Relaxed crystal structures

CsRbSnO3 (C2/c), relaxed in r2SCAN:
{"group": "C2/c", "cell": {"a": 6.632, "b": 13.019, "c": 5.861, "beta": 99.55}, "sites": [["Cs", "4e", 0, 0.2496, 0.25], ["Rb", "4e", 0, 0.5903, 0.25], ["Sn", "4e", 0, 0.9509, 0.25], ["O", "4e", 0, 0.8014, 0.25], ["O", "8f", 0.1914, 0.0305, 0.4949]]}

Cs2CO3 (P21/c), relaxed in r2SCAN:
{"group": "P2_1/c", "cell": {"a": 6.105, "b": 10.105, "c": 8.303, "beta": 97.15}, "sites": [["Cs", "4e", 0.2549, 0.3024, 0.0144], ["Cs", "4e", 0.7529, 0.0886, 0.8325], ["C", "4e", 0.7672, 0.0708, 0.2388], ["O", "4e", 0.7457, 0.9559, 0.1688], ["O", "4e", 0.9251, 0.1486, 0.2075], ["O", "4e", 0.6323, 0.1061, 0.339]]}

Cs4(N3)3Br (Im-3), relaxed in r2SCAN:
{"group": "Im-3", "cell": {"a": 8.797}, "sites": [["Cs", "8c", 0.25, 0.25, 0.25], ["Br", "2a", 0, 0, 0], ["N", "6b", 0, 0.5, 0.5], ["N", "12e", 0.1339, 0, 0.5]]}

Cs4(N3)3Br (Im-3), relaxed in PBEsol:
{"group": "Im-3", "cell": {"a": 8.693}, "sites": [["Cs", "8c", 0.25, 0.25, 0.25], ["Br", "2a", 0, 0, 0], ["N", "6b", 0, 0.5, 0.5], ["N", "12e", 0.136, 0, 0.5]]}

CsNa(N3)2 (R-3m), relaxed in r2SCAN:
{"group": "R-3m", "cell": {"a": 4.047, "c": 33.674}, "sites": [["Cs", "3a", 0, 0, 0], ["Na", "3b", 0, 0, 0.5], ["N", "6c", 0, 0, 0.2036], ["N", "6c", 0, 0, 0.2385], ["N", "6c", 0, 0, 0.2734]]}

CsLa(CN2)2 (R-3m), relaxed in r2SCAN:
{"group": "R-3m", "cell": {"a": 4.066, "c": 33.463}, "sites": [["Cs", "3a", 0, 0, 0], ["La", "3b", 0, 0, 0.5], ["N", "6c", 0, 0, 0.1986], ["C", "6c", 0, 0, 0.237], ["N", "6c", 0, 0, 0.2725]]}

CsLa(CN2)2 (C2), relaxed in r2SCAN:
{"group": "C2", "cell": {"a": 7.291, "b": 5.358, "c": 8.672, "beta": 112.48}, "sites": [["Cs", "2a", 0, 0.95, 0], ["La", "2b", 0, 0.6005, 0.5], ["N", "4c", 0.2411, 0.2454, 0.619], ["C", "4c", 0.2294, 0.0482, 0.6894], ["N", "4c", 0.2232, 0.8488, 0.7553]]}

Cs4(N3)3I (Im-3), relaxed in PBEsol:
{"group": "Im-3", "cell": {"a": 8.804}, "sites": [["Cs", "8c", 0.25, 0.25, 0.25], ["I", "2a", 0, 0, 0], ["N", "6b", 0, 0.5, 0.5], ["N", "12e", 0.1344, 0, 0.5]]}

Cs2TiO3 (Cmcm), relaxed in r2SCAN:
{"group": "Cmcm", "cell": {"a": 12.809, "b": 7.116, "c": 6.164}, "sites": [["Cs", "8g", 0.1552, 0.3011, 0.25], ["Ti", "4c", 0, 0.8465, 0.25], ["O", "4a", 0, 0, 0], ["O", "8g", 0.1146, 0.7081, 0.25]]}

Cs2Rb2(N3)3Br (Pn-3), relaxed in r2SCAN:
{"group": "Pn-3", "origin": 1, "cell": {"a": 8.616}, "sites": [["Cs", "4b", 0.25, 0.25, 0.25], ["Rb", "4c", 0.75, 0.75, 0.75], ["Br", "2a", 0, 0, 0], ["N", "6d", 0, 0.5, 0.5], ["N", "12g", 0.3634, 0.5, 0]]}

Cs4(N3)3Br (P4/mbm), relaxed in r2SCAN:
{"group": "P4/mbm", "cell": {"a": 6.459, "c": 16.405}, "sites": [["Cs", "4e", 0, 0, 0.1239], ["Cs", "4e", 0, 0, 0.3748], ["Br", "2d", 0, 0.5, 0], ["N", "2c", 0, 0.5, 0.5], ["N", "4h", 0.1289, 0.6289, 0.5], ["N", "4f", 0, 0.5, 0.2492], ["N", "8k", 0.3711, 0.8711, 0.2492]]}

Cs4(N3)3Br (P42/mmc), relaxed in r2SCAN:
{"group": "P4_2/mmc", "cell": {"a": 8.775, "c": 8.832}, "sites": [["Cs", "8n", 0.2497, 0.2497, 0.25], ["Br", "2a", 0, 0, 0], ["N", "2b", 0.5, 0.5, 0], ["N", "4m", 0.3658, 0.5, 0], ["N", "2c", 0, 0.5, 0], ["N", "4i", 0, 0.5, 0.1333], ["N", "2d", 0, 0.5, 0.5], ["N", "4k", 0.1342, 0.5, 0.5]]}
